Relaxed point defects in GaFe3Ni4 (I4/mmm)

Each is one defect in a periodic cell, named by the atoms that it adds and removes. Nearby atoms may have rearranged, and its site needn't be the most stable one. Unless it was free, the lattice is the bulk crystal's, which may come from another functional.

One Fe vacancy (Fe23Ga8Ni32, net moment 86 μB), relaxed in r2SCAN:
63
Lattice="5.1283 5.1283 -6.9545 5.1283 5.1283 6.9545 5.1283 -5.1283 6.9545" pbc="T T T"
Fe 5.128 5.062 -3.46
Ni 6.411 6.405 -1.757
Ni 3.839 1.296 -1.701
Ni 6.417 1.296 -1.701
Ni 3.839 3.832 -1.701
Ni 6.417 3.832 -1.701
Ni 8.982 6.4 -1.697
Fe 2.552 0.017 0
Fe 7.705 0.017 0
Fe 5.128 2.564 0
Fe 7.841 2.564 0
Fe 7.705 5.111 0
Ni 3.839 1.296 1.701
Ni 6.417 1.296 1.701
Ni 3.839 3.832 1.701
Ni 6.417 3.832 1.701
Ni 8.982 6.4 1.697
Ni 3.846 -1.276 1.757
Ni 6.411 -1.276 1.757
Ni 8.981 1.29 1.792
Ni 11.533 1.29 1.792
Ni 8.981 3.839 1.792
Ni 11.533 3.839 1.792
Ni 6.411 6.405 1.757
Fe 2.564 0 3.477
Fe 7.692 0 3.477
Fe 5.128 0.066 3.46
Ga 2.596 2.564 3.497
Fe 5.128 2.564 3.484
Ga 7.661 2.564 3.497
Fe 10.257 2.564 3.491
Fe 5.128 5.062 3.46
Fe 7.692 5.128 3.477
Fe 10.257 5.194 3.495
Ga 7.724 7.692 3.458
Fe 10.257 7.692 3.47
Ga 12.789 7.692 3.458
Ni 3.852 -1.29 5.162
Ni 6.404 -1.29 5.162
Ni 8.974 1.276 5.197
Ni 8.974 3.852 5.197
Ni 11.539 3.852 5.197
Ni 6.403 1.271 5.257
Ni 6.403 3.857 5.257
Ni 14.111 3.857 5.257
Ga 5.128 -4.932 6.954
Fe 7.544 -2.564 6.954
Ga 5.128 -0.197 6.954
Fe 7.68 -0.017 6.954
Ga 10.257 0.023 6.954
Fe 5.128 2.564 6.954
Fe 7.743 2.564 6.954
Fe 10.257 2.564 6.954
Fe 12.77 2.564 6.954
Ga 10.257 5.105 6.954
Ni 6.403 1.271 8.652
Ni 8.974 1.276 8.712
Ni 6.403 3.857 8.652
Ni 14.111 3.857 8.652
Fe 7.692 0 10.432
Fe 10.257 2.564 10.418
Ni 8.981 1.29 12.117
Ni 11.533 1.29 12.117
